Relaxed crystal structures

HfTaSe4 (P2/m), relaxed in optB86b-vdW:
{"group": "P2/m", "cell": {"a": 6.233, "b": 3.585, "c": 6.213, "beta": 89.69}, "sites": [["Hf", "1a", 0, 0, 0], ["Ta", "1e", 0.5, 0.5, 0], ["Se", "2m", 0.3398, 0, 0.7389], ["Se", "2n", 0.1728, 0.5, 0.2635]]}

YSe2 (P4/nmm), relaxed in optB86b-vdW:
{"group": "P4/nmm", "origin": 2, "cell": {"a": 4.055, "c": 8.259}, "sites": [["Y", "2c", 0.25, 0.25, 0.274], ["Se", "2c", 0.25, 0.25, 0.6307], ["Se", "2a", 0.75, 0.25, 0]]}

LuThSe4 (P4mm), relaxed in optB86b-vdW:
{"group": "P4mm", "cell": {"a": 4.214, "c": 7.98}, "sites": [["Th", "1a", 0, 0, 0.272], ["Lu", "1b", 0.5, 0.5, 0.7464], ["Se", "1a", 0, 0, 0.6467], ["Se", "1b", 0.5, 0.5, 0.3817], ["Se", "2c", 0.5, 0, 0.0034]]}

YThSe4 (P4mm), relaxed in optB86b-vdW:
{"group": "P4mm", "cell": {"a": 4.226, "c": 8.067}, "sites": [["Th", "1a", 0, 0, 0.272], ["Y", "1b", 0.5, 0.5, 0.7452], ["Se", "1a", 0, 0, 0.6446], ["Se", "1b", 0.5, 0.5, 0.3774], ["Se", "2c", 0.5, 0, 0.0063]]}

CaYSe4 (P4mm), relaxed in optB86b-vdW:
{"group": "P4mm", "cell": {"a": 3.996, "c": 8.68}, "sites": [["Y", "1a", 0, 0, 0.28], ["Ca", "1b", 0.5, 0.5, 0.6958], ["Se", "1a", 0, 0, 0.6173], ["Se", "1b", 0.5, 0.5, 0.3542], ["Se", "2c", 0.5, 0, 0.0003]]}

YScSe4 (P4mm), relaxed in optB86b-vdW:
{"group": "P4mm", "cell": {"a": 3.987, "c": 8.091}, "sites": [["Y", "1a", 0, 0, 0.283], ["Sc", "1b", 0.5, 0.5, 0.7386], ["Se", "1a", 0, 0, 0.6443], ["Se", "1b", 0.5, 0.5, 0.3887], ["Se", "2c", 0.5, 0, 0.0019]]}

LaYSe4 (P4mm), relaxed in optB86b-vdW:
{"group": "P4mm", "cell": {"a": 4.129, "c": 8.469}, "sites": [["Y", "1a", 0, 0, 0.266], ["La", "1b", 0.5, 0.5, 0.7177], ["Se", "1a", 0, 0, 0.617], ["Se", "1b", 0.5, 0.5, 0.3532], ["Se", "2c", 0.5, 0, -0.0003]]}

PtIrSe4 (P2/m), relaxed in optB86b-vdW:
{"group": "P2/m", "cell": {"a": 6.484, "b": 3.746, "c": 4.996, "beta": 89.8}, "sites": [["Pt", "1a", 0, 0, 0], ["Ir", "1e", 0.5, 0.5, 0], ["Se", "2m", 0.3402, 0, 0.7418], ["Se", "2n", 0.1706, 0.5, 0.2565]]}
